Relaxed structures: Fd-3m LaMg2(111) on P4/nmm TaMoN(001)

3 cells of LaMg2(111) on 10 of TaMoN(001), with [10-1] along [100]; the film is strained by −0.8% and −4.5% in the plane and +2.0% along its normal. The learned potential PET-MAD placed the film on the substrate, for up to three pairs of terminations. DFT then relaxed up to 6 Å on each side of the interface, with the rest of the substrate held and the rest of the film rigid, and the same atoms of each slab alone.

The interface (18 La, 36 Mg, 40 Mo, 40 N and 40 Ta atoms), relaxed in r2SCAN+rVV10:
174
Lattice="-6.1437 0 0 -3.0719 -15.3594 0 0 0 43.2" pbc="T T F"
N -6.147 -13.83 7.138
N -3.075 -13.83 7.138
N -6.147 -10.758 7.138
N -3.075 -10.758 7.138
N -6.147 -7.686 7.138
N -3.075 -7.686 7.138
N -6.147 -4.615 7.138
N -3.075 -4.615 7.138
N -6.147 -1.543 7.138
N -3.075 -1.543 7.138
Ta -7.682 -12.294 7.501
Ta -4.61 -12.294 7.501
Ta -7.682 -9.222 7.501
Ta -4.61 -9.222 7.501
Ta -4.61 -6.15 7.501
Ta -1.538 -6.15 7.501
Ta -4.61 -3.078 7.501
Ta -1.538 -3.078 7.501
Ta -4.61 -0.006 7.501
Ta -1.538 -0.006 7.501
Mo -6.148 -13.828 9.332
Mo -3.076 -13.828 9.332
Mo -6.148 -10.756 9.332
Mo -3.076 -10.756 9.332
Mo -6.148 -7.684 9.332
Mo -3.076 -7.684 9.332
Mo -6.148 -4.612 9.332
Mo -3.076 -4.612 9.332
Mo -6.148 -1.54 9.332
Mo -3.076 -1.54 9.332
Mo -7.686 -12.291 10.818
Mo -4.614 -12.291 10.818
Mo -7.686 -9.219 10.818
Mo -4.614 -9.219 10.818
Mo -4.614 -6.147 10.818
Mo -1.542 -6.147 10.818
Mo -4.614 -3.076 10.818
Mo -1.542 -3.076 10.818
Mo -4.614 -0.004 10.818
Mo -1.542 -0.004 10.818
Ta -6.144 -13.823 12.654
Ta -3.072 -13.823 12.654
Ta -6.144 -10.752 12.654
Ta -3.072 -10.752 12.654
Ta -6.144 -7.68 12.654
Ta -3.072 -7.68 12.654
Ta -6.144 -4.608 12.654
Ta -3.072 -4.608 12.654
Ta -6.144 -1.536 12.654
Ta -3.072 -1.536 12.654
N -7.68 -12.287 12.992
N -4.608 -12.287 12.992
N -7.68 -9.216 12.992
N -4.608 -9.216 12.992
N -4.608 -6.144 12.992
N -1.536 -6.144 12.992
N -4.608 -3.072 12.992
N -1.536 -3.072 12.992
N -4.608 0 12.992
N -1.536 0 12.992
N -6.144 -13.823 14.909
N -3.072 -13.823 14.909
N -6.144 -10.752 14.909
N -3.072 -10.752 14.909
N -6.144 -7.68 14.909
N -3.072 -7.68 14.909
N -6.144 -4.608 14.909
N -3.072 -4.608 14.909
N -6.144 -1.536 14.909
N -3.072 -1.536 14.909
Ta -7.68 -12.287 15.247
Ta -4.608 -12.287 15.247
Ta -7.68 -9.216 15.247
Ta -4.608 -9.216 15.247
Ta -4.608 -6.144 15.247
Ta -1.536 -6.144 15.247
Ta -4.608 -3.072 15.247
Ta -1.536 -3.072 15.247
Ta -4.608 0 15.247
Ta -1.536 0 15.247
Mo -6.145 -13.823 17.101
Mo -3.071 -13.823 17.102
Mo -6.143 -10.756 17.095
Mo -3.072 -10.756 17.095
Mo -6.141 -7.677 17.089
Mo -3.074 -7.677 17.089
Mo -6.149 -4.605 17.093
Mo -3.067 -4.605 17.093
Mo -6.147 -1.53 17.096
Mo -3.069 -1.53 17.096
Mo -7.679 -9.198 18.544
Mo -4.608 -15.358 18.596
Mo -7.679 -15.349 18.588
Mo -7.68 -12.286 18.609
Mo -4.608 -12.296 18.586
Mo -4.608 -9.218 18.576
Mo -4.608 -6.152 18.577
Mo -1.535 -6.131 18.578
Mo -4.607 -3.069 18.554
Mo -1.536 -3.063 18.596
Ta -6.116 -13.809 20.525
Ta -3.098 -13.811 20.526
Ta -6.175 -10.754 20.464
Ta -3.041 -10.752 20.463
Ta -6.142 -7.665 20.488
Ta -3.072 -7.665 20.491
Ta -6.102 -4.586 20.459
Ta -3.115 -4.588 20.46
Ta -6.121 -1.541 20.486
Ta -3.096 -1.541 20.485
N -7.679 -15.349 20.738
N -7.679 -9.186 20.692
N -4.608 -9.222 20.715
N -1.534 -6.119 20.712
N -4.608 -3.067 20.723
N -7.679 -12.274 20.818
N -4.608 -12.265 20.802
N -4.609 -6.145 20.771
N -1.536 -3.068 20.838
N -1.536 -0.024 20.797
Mg -7.677 -8.742 22.929
Mg -4.608 -3.18 22.94
La -4.606 -9.823 23.133
La -1.541 -5.42 23.101
La -7.678 -15.263 23.207
Mg -4.608 -13.406 23.259
La -7.681 -12.073 23.42
La -4.602 -6.472 23.449
La -1.543 -1.445 23.412
Mg -6.144 -3.968 25.848
Mg -3.068 -3.967 25.85
Mg -6.124 -14.234 26.033
Mg -3.088 -14.233 26.031
Mg -4.605 -11.691 26.002
Mg -6.168 -9.07 25.952
Mg -3.039 -9.074 25.952
Mg -1.533 -6.573 26.15
Mg -4.607 -1.489 26.1
La -7.674 -11.593 27.926
La -4.601 -6.477 27.876
La -1.528 -1.412 27.925
Mg -7.681 -15.077 28.576
Mg -4.61 -9.957 28.576
Mg -1.538 -4.837 28.576
La -4.609 -13.417 29.174
La -7.681 -8.297 29.174
La -4.609 -3.177 29.174
Mg -7.682 -13.37 31.155
Mg -6.144 -10.811 31.154
Mg -3.074 -10.809 31.155
Mg -4.61 -8.25 31.155
Mg -6.146 -5.689 31.155
Mg -3.073 -5.691 31.154
Mg -1.538 -3.13 31.155
Mg -6.144 -0.571 31.154
Mg -3.074 -0.569 31.155
La -4.616 -13.331 33.14
La -7.687 -8.211 33.14
La -4.616 -3.091 33.14
Mg -7.687 -11.689 33.677
Mg -4.615 -6.569 33.677
Mg -1.543 -1.45 33.677
La -7.693 -15.151 34.302
La -4.621 -10.031 34.302
La -1.549 -4.912 34.302
Mg -4.618 -15.127 36.165
Mg -6.172 -12.564 36.191
Mg -3.07 -12.562 36.191
Mg -7.69 -10.007 36.165
Mg -6.142 -7.442 36.191
Mg -3.1 -7.444 36.191
Mg -4.618 -4.887 36.165
Mg -6.172 -2.325 36.191
Mg -3.07 -2.322 36.191

The strained slab of Fd-3m LaMg2(111) alone (18 La and 36 Mg atoms), relaxed in r2SCAN+rVV10:
54
Lattice="-6.1437 0 0 -3.0719 -15.3594 0 0 0 26.88" pbc="T T F"
La -7.665 -15.036 6.785
La -4.593 -9.913 6.786
La -1.521 -4.79 6.785
Mg -4.595 -13.362 7.18
Mg -7.667 -8.241 7.179
Mg -4.595 -3.123 7.181
La -7.671 -11.68 7.898
La -4.599 -6.561 7.898
La -1.528 -1.437 7.899
Mg -6.137 -14.224 9.813
Mg -3.054 -14.223 9.812
Mg -4.595 -11.664 9.815
Mg -6.126 -9.104 9.812
Mg -3.065 -9.104 9.813
Mg -1.524 -6.544 9.814
Mg -6.137 -3.984 9.813
Mg -3.055 -3.984 9.812
Mg -4.595 -1.424 9.815
La -7.664 -11.639 11.83
La -4.592 -6.517 11.83
La -1.521 -1.398 11.831
Mg -7.67 -15.095 12.395
Mg -4.598 -9.975 12.395
Mg -1.526 -4.855 12.395
La -4.598 -13.435 12.993
La -7.669 -8.315 12.993
La -4.598 -3.196 12.993
Mg -7.67 -13.388 14.975
Mg -6.133 -10.829 14.973
Mg -3.063 -10.827 14.974
Mg -4.598 -8.268 14.975
Mg -6.135 -5.707 14.974
Mg -3.061 -5.709 14.973
Mg -1.527 -3.148 14.975
Mg -6.133 -0.589 14.973
Mg -3.063 -0.587 14.974
La -4.604 -13.349 16.959
La -7.676 -8.229 16.959
La -4.604 -3.11 16.959
Mg -7.675 -11.707 17.496
Mg -4.603 -6.588 17.496
Mg -1.532 -1.468 17.496
La -7.681 -15.169 18.121
La -4.609 -10.05 18.121
La -1.537 -4.93 18.121
Mg -4.606 -15.145 19.984
Mg -6.16 -12.582 20.011
Mg -3.058 -12.58 20.011
Mg -7.678 -10.025 19.984
Mg -6.13 -7.46 20.011
Mg -3.089 -7.462 20.011
Mg -4.606 -4.905 19.984
Mg -6.16 -2.343 20.011
Mg -3.058 -2.341 20.011

The interface (18 La, 36 Mg, 40 Mo, 40 N and 40 Ta atoms), relaxed in r2SCAN+rVV10:
174
Lattice="-6.1437 0 0 -3.0719 -15.3594 0 0 0 43.2" pbc="T T F"
N -6.147 -13.83 7.119
N -3.075 -13.83 7.119
N -6.147 -10.758 7.119
N -3.075 -10.758 7.119
N -6.147 -7.686 7.119
N -3.075 -7.686 7.119
N -6.147 -4.615 7.119
N -3.075 -4.615 7.119
N -6.147 -1.543 7.119
N -3.075 -1.543 7.119
Ta -7.682 -12.294 7.482
Ta -4.61 -12.294 7.482
Ta -7.682 -9.222 7.482
Ta -4.61 -9.222 7.482
Ta -4.61 -6.15 7.482
Ta -1.538 -6.15 7.482
Ta -4.61 -3.078 7.482
Ta -1.538 -3.078 7.482
Ta -4.61 -0.006 7.482
Ta -1.538 -0.006 7.482
Mo -6.148 -13.828 9.314
Mo -3.076 -13.828 9.314
Mo -6.148 -10.756 9.314
Mo -3.076 -10.756 9.314
Mo -6.148 -7.684 9.314
Mo -3.076 -7.684 9.314
Mo -6.148 -4.612 9.314
Mo -3.076 -4.612 9.314
Mo -6.148 -1.54 9.314
Mo -3.076 -1.54 9.314
Mo -7.686 -12.291 10.8
Mo -4.614 -12.291 10.8
Mo -7.686 -9.219 10.8
Mo -4.614 -9.219 10.8
Mo -4.614 -6.147 10.8
Mo -1.542 -6.147 10.8
Mo -4.614 -3.076 10.8
Mo -1.542 -3.076 10.8
Mo -4.614 -0.004 10.8
Mo -1.542 -0.004 10.8
Ta -6.144 -13.823 12.635
Ta -3.072 -13.823 12.635
Ta -6.144 -10.752 12.635
Ta -3.072 -10.752 12.635
Ta -6.144 -7.68 12.635
Ta -3.072 -7.68 12.635
Ta -6.144 -4.608 12.635
Ta -3.072 -4.608 12.635
Ta -6.144 -1.536 12.635
Ta -3.072 -1.536 12.635
N -7.68 -12.287 12.973
N -4.608 -12.287 12.973
N -7.68 -9.216 12.973
N -4.608 -9.216 12.973
N -4.608 -6.144 12.973
N -1.536 -6.144 12.973
N -4.608 -3.072 12.973
N -1.536 -3.072 12.973
N -4.608 0 12.973
N -1.536 0 12.973
N -6.144 -13.823 14.89
N -3.072 -13.823 14.89
N -6.144 -10.752 14.89
N -3.072 -10.752 14.89
N -6.144 -7.68 14.89
N -3.072 -7.68 14.89
N -6.144 -4.608 14.89
N -3.072 -4.608 14.89
N -6.144 -1.536 14.89
N -3.072 -1.536 14.89
Ta -7.68 -12.287 15.228
Ta -4.608 -12.287 15.228
Ta -7.68 -9.216 15.228
Ta -4.608 -9.216 15.228
Ta -4.608 -6.144 15.228
Ta -1.536 -6.144 15.228
Ta -4.608 -3.072 15.228
Ta -1.536 -3.072 15.228
Ta -4.608 0 15.228
Ta -1.536 0 15.228
Mo -6.136 -13.814 17.079
Mo -3.067 -13.813 17.079
Mo -6.14 -10.754 17.083
Mo -3.069 -10.752 17.085
Mo -6.137 -7.689 17.075
Mo -3.068 -7.688 17.079
Mo -6.136 -4.605 17.067
Mo -3.067 -4.607 17.07
Mo -6.139 -1.532 17.073
Mo -3.064 -1.535 17.067
Mo -7.66 -15.357 18.527
Mo -4.602 -6.137 18.543
Mo -1.515 -6.139 18.521
Mo -4.596 -3.071 18.547
Mo -1.529 -3.07 18.549
Mo -1.53 0.001 18.547
Mo -7.673 -12.278 18.586
Mo -4.602 -12.278 18.585
Mo -7.67 -9.224 18.578
Mo -4.605 -9.225 18.578
Ta -3.057 -7.649 20.403
Ta -3.038 -4.575 20.421
Ta -6.111 -1.556 20.385
Ta -6.14 -13.858 20.482
Ta -3.059 -13.844 20.46
Ta -6.138 -10.734 20.539
Ta -6.139 -7.633 20.485
Ta -6.131 -4.639 20.498
Ta -3.059 -1.51 20.51
Ta -3.053 -10.758 20.552
N -4.604 -12.301 20.75
N -7.682 -9.18 20.747
N -4.59 -9.187 20.736
N -4.564 -6.125 20.726
N -1.532 -6.127 20.685
N -4.599 -3.067 20.708
N -1.511 -3.066 20.713
N -4.599 -0.018 20.689
N -1.498 -0.022 20.727
N -7.668 -12.309 20.769
Mg -4.597 -12.787 22.904
Mg -4.668 -8.761 22.877
Mg -7.778 -8.53 22.901
Mg -3.616 -5.898 22.942
Mg -4.738 -3.055 22.872
Mg -1.698 -3.149 22.88
Mg -0.525 -0.212 22.948
Mg -7.839 -13.083 22.964
Mg -6.392 -10.84 23.657
La -6.465 -5.755 24.816
La -3.362 -0.455 24.773
La -3.198 -10.697 25.234
Mg -3.308 -3.995 25.449
Mg -3.291 -14.133 25.52
Mg -6.279 -9.033 25.71
La -3.229 -7.476 26.002
La -6.358 -2.208 25.963
La -6.342 -12.644 26.293
Mg -7.87 -15.083 28.153
Mg -4.796 -15.085 28.153
Mg -3.262 -12.524 28.154
Mg -7.868 -9.965 28.153
Mg -4.798 -9.963 28.153
Mg -6.334 -7.405 28.154
Mg -4.796 -4.846 28.153
Mg -1.726 -4.843 28.153
Mg -3.262 -2.285 28.154
La -6.334 -12.477 30.134
La -3.262 -7.357 30.134
La -6.334 -2.237 30.134
Mg -3.261 -10.818 30.731
Mg -6.333 -5.699 30.731
Mg -3.261 -0.579 30.731
La -3.261 -14.278 31.33
La -6.333 -9.159 31.33
La -3.261 -4.039 31.33
Mg -6.33 -14.263 33.295
Mg -7.864 -11.694 33.271
Mg -4.798 -11.697 33.277
Mg -3.258 -9.143 33.295
Mg -4.792 -6.574 33.271
Mg -1.726 -6.577 33.277
Mg -6.33 -4.023 33.295
Mg -4.798 -1.457 33.277
Mg -1.72 -1.454 33.271
La -3.265 -14.192 35.208
La -6.337 -9.073 35.208
La -3.265 -3.953 35.208
Mg -6.333 -12.612 35.91
Mg -3.261 -7.492 35.91
Mg -6.333 -2.372 35.91
La -3.255 -11.018 36.254
La -6.327 -5.898 36.254
La -3.255 -0.779 36.254

The strained slab of Fd-3m LaMg2(111) alone (18 La and 36 Mg atoms), relaxed in r2SCAN+rVV10:
54
Lattice="-6.1437 0 0 -3.0719 -15.3594 0 0 0 26.88" pbc="T T F"
Mg -7.85 -13.361 6.773
Mg -4.718 -13.367 6.774
Mg -6.282 -10.775 6.801
Mg -7.789 -8.248 6.774
Mg -4.778 -8.241 6.773
Mg -3.21 -5.655 6.801
Mg -4.718 -3.128 6.774
Mg -1.706 -3.121 6.773
Mg -0.139 -0.535 6.801
La -3.218 -10.784 8.779
La -6.29 -5.664 8.779
La -3.218 -0.544 8.779
Mg -3.204 -14.219 9.347
Mg -6.276 -9.099 9.347
Mg -3.204 -3.979 9.347
La -6.266 -12.546 9.794
La -3.194 -7.426 9.794
La -6.266 -2.306 9.794
Mg -7.809 -15.074 11.909
Mg -4.736 -15.076 11.908
Mg -3.201 -12.515 11.909
Mg -7.807 -9.957 11.908
Mg -4.737 -9.954 11.909
Mg -6.273 -7.396 11.909
Mg -4.736 -4.837 11.908
Mg -1.665 -4.835 11.909
Mg -3.201 -2.276 11.909
La -6.273 -12.468 13.89
La -3.201 -7.348 13.89
La -6.273 -2.228 13.89
Mg -3.201 -10.809 14.487
Mg -6.273 -5.69 14.487
Mg -3.201 -0.57 14.487
La -3.2 -14.27 15.085
La -6.272 -9.15 15.085
La -3.2 -4.03 15.085
Mg -7.803 -11.685 17.026
Mg -4.737 -11.688 17.033
Mg -4.732 -6.565 17.026
Mg -1.665 -6.568 17.033
Mg -4.737 -1.448 17.033
Mg -1.66 -1.445 17.026
Mg -6.269 -14.254 17.051
Mg -3.197 -9.134 17.051
Mg -6.269 -4.014 17.051
La -3.204 -14.184 18.964
La -6.276 -9.064 18.964
La -3.204 -3.944 18.964
Mg -6.273 -12.603 19.666
Mg -3.201 -7.483 19.666
Mg -6.273 -2.364 19.666
La -3.194 -11.009 20.01
La -6.266 -5.89 20.01
La -3.194 -0.77 20.01
